Relaxed structures: Zn0.3125Cd0.125Mg0.5625S0.4375Se0.5625/Cd0.375Mg0.625S0.75Se0.125Te0.125 on InP(001)

Each layer is strained to the substrate's lattice, and an alloy is one quasirandom cell.

Bulk Cd0.375Mg0.625S0.75Se0.125Te0.125, strained in its (001) plane (6 Cd, 10 Mg, 12 S, 2 Se and 2 Te atoms), relaxed in r2SCAN+rVV10:
32
Lattice="8.3226 0 0 0 8.3226 0 0 0 11.5756" pbc="T T T"
Mg 4.221 4.157 0.585
Mg 4.162 0.021 0.675
Mg 8.219 4.089 0.738
Mg 8.284 0.107 0.809
S 2.124 0.08 2.027
Se 2.126 4.095 2.036
S 6.167 0.01 2.093
S 6.159 4.151 2.094
Mg 6.052 2.078 3.434
Mg 6.066 6.242 3.416
Mg 2.257 2.017 3.524
Cd 2.213 6.302 3.502
S 4.183 2.003 5.016
Te 8.298 1.999 5.001
S 4.242 6.296 5.056
Te 8.255 6.282 5.061
Cd 4.185 4.135 6.446
Mg 4.213 0.002 6.484
Mg 0.014 0.002 6.841
Cd 0.003 4.115 6.763
S 2.189 0.014 7.954
S 6.181 0.085 7.999
S 2.181 4.135 8.052
S 6.159 4.105 8.094
Mg 6.223 2.072 9.45
Cd 2.15 6.261 9.438
Cd 6.183 6.285 9.407
Cd 2.108 2.05 9.516
S 4.249 2.06 10.896
S 8.246 2.071 10.885
S 4.177 6.274 10.957
Se 8.315 6.277 10.962

A superlattice of the two layers (10 Cd, 29 Mg, 28 S, 16 Se, 4 Te and 9 Zn atoms), relaxed in r2SCAN:
96
Lattice="8.3226 0 0 0 8.3226 0 0 0 34.0123" pbc="T T T"
Mg 4.259 4.171 0.64
Cd 4.196 8.319 0.579
Zn 8.301 8.309 0.882
Mg 8.262 4.171 1.092
Se 6.262 0.011 2.243
Se 2.219 4.211 2.237
Se 2.068 8.273 2.18
S 6.132 4.158 2.294
Zn 6.151 6.209 3.534
Mg 2.126 2.062 3.63
Zn 6.203 2.123 3.566
Zn 2.189 6.267 3.588
S 8.248 2.099 4.779
Se 8.305 6.233 4.799
S 4.25 2.029 4.892
S 4.197 6.321 4.886
Zn 4.246 0.022 6.154
Mg 8.242 0.08 6.164
Mg 8.251 4.089 6.19
Mg 4.234 4.169 6.156
Se 2.147 0.043 7.511
S 6.178 0.08 7.505
Se 2.084 4.137 7.563
S 6.236 4.08 7.555
Cd 6.254 6.261 8.893
Mg 6.172 2.065 8.971
Mg 2.075 6.263 8.974
Mg 2.145 2.08 9.082
S 4.194 2.158 10.419
Se 8.288 2.035 10.474
Se 4.138 6.163 10.453
Se 0.022 6.296 10.511
Zn 8.302 0.012 11.894
Cd 4.16 0.059 11.868
Mg 4.239 4.084 11.939
Mg 8.243 4.159 11.955
Se 2.081 4.172 13.329
Se 1.971 8.299 13.349
Se 6.333 0.015 13.36
S 6.239 4.135 13.382
Zn 6.215 6.186 14.622
Zn 6.272 2.125 14.689
Zn 2.107 6.225 14.675
Mg 2.027 2.089 14.804
S 4.246 2.072 15.916
S 4.183 6.247 15.866
Se 8.295 6.227 15.995
S 8.209 2.089 16.056
Mg 4.248 4.171 17.186
Mg 4.197 8.311 17.218
Mg 8.266 0.046 17.429
Mg 8.215 4.11 17.436
S 2.148 0.057 18.583
Se 2.159 4.106 18.648
S 6.133 4.164 18.747
S 6.144 8.311 18.707
Mg 2.277 1.993 20.088
Mg 6.038 2.062 20.055
Cd 2.206 6.314 20.124
Mg 6.028 6.252 20.064
S 4.169 2 21.626
Te 8.314 2.002 21.584
S 4.217 6.309 21.703
Te 8.241 6.302 21.679
Mg 4.186 0.021 23.116
Cd 4.179 4.131 23.076
Cd 8.317 4.116 23.363
Mg 8.321 0.031 23.461
S 2.171 0.021 24.58
S 6.166 0.084 24.62
S 2.168 4.14 24.676
S 6.16 4.086 24.724
Cd 6.172 6.277 26.036
Cd 2.109 2.055 26.147
Mg 6.212 2.05 26.094
Cd 2.161 6.266 26.072
S 8.244 2.046 27.509
S 4.244 2.052 27.541
S 4.18 6.27 27.616
Se 8.315 6.277 27.585
Mg 4.236 4.141 28.823
Mg 4.173 0.024 28.914
Mg 8.239 4.075 28.903
Mg 8.311 0.091 29.02
Se 2.109 4.076 30.229
S 6.194 0.029 30.322
S 2.128 0.077 30.279
S 6.204 4.139 30.289
Mg 6.093 6.239 31.6
Mg 6.106 2.092 31.682
Cd 2.167 6.267 31.726
Mg 2.236 2.031 31.758
S 4.196 2.158 33.2
S 4.251 6.17 33.195
Te 8.312 2.072 33.341
Te 8.23 6.247 33.327
